Relaxed crystal structures

NaAg7Cd16Ga8S32 (Cm), relaxed in r2SCANh:
{"group": "Cm", "cell": {"a": 19.132, "b": 16.433, "c": 13.245, "beta": 133.7}, "sites": [["Na", "2a", 0, 0, 0], ["Ag", "2a", 0.003, 0, 0.5137], ["Ag", "2a", 0.5042, 0, 0.5101], ["Ag", "2a", 0.5062, 0, 0.0162], ["Ag", "4b", 0.1624, 0.2502, 0.4182], ["Ag", "4b", 0.1633, 0.25, 0.9209], ["Cd", "4b", 0.2426, 0.3718, 0.752], ["Cd", "4b", 0.2447, 0.3735, 0.2529], ["Cd", "4b", 0.2459, 0.1261, 0.7542], ["Cd", "4b", 0.2464, 0.1273, 0.2564], ["Cd", "4b", 0.4203, 0.1237, 0.1797], ["Cd", "4b", 0.4199, 0.3746, 0.6769], ["Cd", "4b", 0.4213, 0.1231, 0.6802], ["Cd", "4b", 0.4215, 0.3762, 0.1812], ["Ga", "2a", 0.1714, 0, 0.4302], ["Ga", "2a", 0.1733, 0, 0.9307], ["Ga", "2a", 0.6718, 0, 0.4295], ["Ga", "2a", 0.6718, 0, 0.9285], ["Ga", "4b", 0.4935, 0.2471, 0.0003], ["Ga", "4b", 0.4945, 0.2505, 0.5014], ["S", "2a", 0.0161, 0, 0.2193], ["S", "2a", 0.0157, 0, 0.7204], ["S", "2a", 0.1732, 0, 0.6039], ["S", "2a", 0.181, 0, 0.1095], ["S", "2a", 0.5157, 0, 0.2184], ["S", "2a", 0.5164, 0, 0.716], ["S", "2a", 0.6749, 0, 0.1034], ["S", "2a", 0.6758, 0, 0.6055], ["S", "4b", 0.1497, 0.2487, 0.5992], ["S", "4b", 0.15, 0.25, 0.101], ["S", "4b", 0.2455, 0.1156, 0.4472], ["S", "4b", 0.2453, 0.116, 0.9454], ["S", "4b", 0.2446, 0.3844, 0.4445], ["S", "4b", 0.2458, 0.3843, 0.9467], ["S", "4b", 0.4162, 0.3588, 0.8639], ["S", "4b", 0.4207, 0.3662, 0.3723], ["S", "4b", 0.4217, 0.1311, 0.8726], ["S", "4b", 0.4216, 0.1347, 0.3726], ["S", "4b", 0.4916, 0.2495, 0.1705], ["S", "4b", 0.493, 0.2492, 0.6719]]}

Ag8Cd16Ga7AlS32 (Cm), relaxed in r2SCANh:
{"group": "Cm", "cell": {"a": 19.139, "b": 16.357, "c": 13.242, "beta": 133.76}, "sites": [["Ag", "2a", 0, 0, 0], ["Ag", "2a", 0.0001, 0, 0.5004], ["Ag", "2a", 0.4988, 0, 0.9994], ["Ag", "2a", 0.4999, 0, 0.4993], ["Ag", "4b", 0.3404, 0.2497, 0.0906], ["Ag", "4b", 0.3405, 0.25, 0.5906], ["Cd", "4b", 0.0822, 0.1236, 0.3304], ["Cd", "4b", 0.0821, 0.3765, 0.8304], ["Cd", "4b", 0.0822, 0.3766, 0.3306], ["Cd", "4b", 0.0828, 0.1236, 0.8312], ["Cd", "4b", 0.2582, 0.1265, 0.2562], ["Cd", "4b", 0.2583, 0.1263, 0.7564], ["Cd", "4b", 0.2579, 0.3737, 0.2561], ["Cd", "4b", 0.258, 0.3736, 0.7564], ["Ga", "2a", 0.3315, 0, 0.5814], ["Ga", "2a", 0.8315, 0, 0.0816], ["Ga", "2a", 0.8317, 0, 0.5817], ["Ga", "4b", 0.0089, 0.2501, 0.009], ["Ga", "4b", 0.0088, 0.25, 0.509], ["Al", "2a", 0.3316, 0, 0.0816], ["S", "2a", 0.3283, 0, 0.9081], ["S", "2a", 0.3295, 0, 0.4075], ["S", "2a", 0.4859, 0, 0.2918], ["S", "2a", 0.487, 0, 0.7941], ["S", "2a", 0.8296, 0, 0.4077], ["S", "2a", 0.8295, 0, 0.9077], ["S", "2a", 0.9872, 0, 0.2941], ["S", "2a", 0.9874, 0, 0.7941], ["S", "4b", 0.0108, 0.2501, 0.339], ["S", "4b", 0.011, 0.2499, 0.8391], ["S", "4b", 0.0824, 0.366, 0.1391], ["S", "4b", 0.0825, 0.366, 0.6391], ["S", "4b", 0.0827, 0.1342, 0.1392], ["S", "4b", 0.0828, 0.1342, 0.6395], ["S", "4b", 0.2584, 0.1147, 0.0648], ["S", "4b", 0.2577, 0.1159, 0.5642], ["S", "4b", 0.2576, 0.3841, 0.0642], ["S", "4b", 0.2577, 0.3842, 0.5643], ["S", "4b", 0.3531, 0.2501, 0.4099], ["S", "4b", 0.3531, 0.25, 0.91]]}
